Orthorhombic Rb3Ag2I5 from first principles

This crystal was derived from Rb3Li2I5 (Imm2; itself a constructed crystal) by replacing Li by Ag.

Structure relaxed by r2SCAN in our DFT code. Also run on that structure: the hybrid HSE06 (VASP). Relaxed separately: PBEsol (our DFT code) and the machine-learned potential SevenNet-l3i5+D3(BJ).

Computing times, on virtual CPUs of a shared Intel Xeon server
Method | k-points | One run
r2SCAN (our DFT code) | 5×5×5 | 3.4 min on 1 CPU
PBEsol (our DFT code) | 5×5×5 | 2.4 min on 1 CPU
MGGAC (VASP) | 5×5×5 | not given
r2SCAN+D3(BJ)-ATM (our DFT code) | 5×5×5 | 2 min on 1 CPU
HSEsol (VASP) | 3×3×3 | not given
HSE06 (VASP) | 3×3×3 | not given
SevenNet-l3i5+D3(BJ) | n/a | under 1 s on 1 CPU
One run is the wall time to compute the 10-atom cell from scratch, at fixed geometry with those k-points, plus any analysis of its bands, orbitals and charges, which differs between methods.

A machine-learned potential finds that this structure, once disturbed, distorts and gains at least 22 meV per atom. Spin-orbit coupling is left out of the properties listed below, though the crystal holds I. The formation energy's elemental references include the I2 molecule.

Orthorhombic, Immm (No. 71), with a = 4.593 Å, b = 6.348 Å, c = 27.382 Å
Ag 4j (1/2, 0, 0.2136)
Rb 2a (0, 0, 0), 4j (0, 1/2, 0.1159)
I 2c (0, 0, 1/2), 4i (0, 0, 0.2773), 4j (1/2, 0, 0.1107)

Ag has 5 I at 2.82 to 3.18 Å.

At 0 K, r2SCAN finds a vibration that is very soft or unstable.

Property | Method and value
Band gap (eV) | r2SCAN gives 2.66, HSE06 gives 3.17, PBEsol gives 1.96
Formation energy (eV/atom) | r2SCAN gives −1.259, PBEsol gives −1.110, SevenNet-l3i5+D3(BJ) gives −1.203
Volume per atom (Å³) | r2SCAN gives 39.92, PBEsol gives 37.80, SevenNet-l3i5+D3(BJ) gives 38.24
Bulk modulus (GPa) | PBEsol gives 16, SevenNet-l3i5+D3(BJ) gives 16
Harmonic-mean electron mass (m_e) | r2SCAN gives 0.304, PBEsol gives 0.257
Harmonic-mean hole mass (m_e) | r2SCAN gives 0.87, PBEsol gives 0.74

In r2SCAN the gap is indirect; the valence edge is mainly I p and Ag d. Local-orbital LDA in the program SIESTA disagrees on the volume per atom, giving 34.44 Å³.